Relaxed structures: Ra2LaOsO6

In Ra2LaOsO6, every Os atom was replaced by Fe or Ru. Each began in the structure of Ra2LaOsO6, and the atoms and the lattice relaxed within its symmetry.

Ra2LaOsO6 (Fm-3m), spin-polarized, not the ground state, relaxed in HSE06:
{"group": "Fm-3m", "cell": {"a": 8.646}, "sites": [["La", "4a", 0, 0, 0], ["O", "24e", 0, 0, 0.2729], ["Os", "4b", 0, 0, 0.5], ["Ra", "8c", 0.25, 0.25, 0.25]]}

Ra2LaOsO6 (Fm-3m), spin-polarized, not the ground state, relaxed in r2SCAN+rVV10:
{"group": "Fm-3m", "cell": {"a": 8.644}, "sites": [["La", "4a", 0, 0, 0], ["O", "24e", 0, 0, 0.2724], ["Os", "4b", 0, 0, 0.5], ["Ra", "8c", 0.25, 0.25, 0.25]]}

Ra2LaFeO6 (Fm-3m), spin-polarized, not the ground state, relaxed in PBEsol:
{"group": "Fm-3m", "cell": {"a": 8.405}, "sites": [["Fe", "4b", 0, 0, 0.5], ["La", "4a", 0, 0, 0], ["O", "24e", 0, 0, 0.2779], ["Ra", "8c", 0.25, 0.25, 0.25]]}

Ra2LaFeO6 (Fm-3m), spin-polarized, not the ground state, relaxed in r2SCAN:
{"group": "Fm-3m", "cell": {"a": 8.478}, "sites": [["Fe", "4b", 0, 0, 0.5], ["La", "4a", 0, 0, 0], ["O", "24e", 0, 0, 0.2785], ["Ra", "8c", 0.25, 0.25, 0.25]]}

Ra2LaFeO6 (Fm-3m), spin-polarized, not the ground state, relaxed in r2SCAN+rVV10:
{"group": "Fm-3m", "cell": {"a": 8.446}, "sites": [["Fe", "4b", 0, 0, 0.5], ["La", "4a", 0, 0, 0], ["O", "24e", 0, 0, 0.2784], ["Ra", "8c", 0.25, 0.25, 0.25]]}

Ra2LaRuO6 (Fm-3m), spin-polarized, not the ground state, relaxed in PBEsol:
{"group": "Fm-3m", "cell": {"a": 8.585}, "sites": [["La", "4a", 0, 0, 0], ["O", "24e", 0, 0, 0.2725], ["Ra", "8c", 0.25, 0.25, 0.25], ["Ru", "4b", 0, 0, 0.5]]}

Ra2LaRuO6 (Fm-3m), spin-polarized, not the ground state, relaxed in r2SCAN:
{"group": "Fm-3m", "cell": {"a": 8.65}, "sites": [["La", "4a", 0, 0, 0], ["O", "24e", 0, 0, 0.273], ["Ra", "8c", 0.25, 0.25, 0.25], ["Ru", "4b", 0, 0, 0.5]]}

Ra2LaRuO6 (Fm-3m), spin-polarized, not the ground state, relaxed in r2SCAN+rVV10:
{"group": "Fm-3m", "cell": {"a": 8.619}, "sites": [["La", "4a", 0, 0, 0], ["O", "24e", 0, 0, 0.2728], ["Ra", "8c", 0.25, 0.25, 0.25], ["Ru", "4b", 0, 0, 0.5]]}
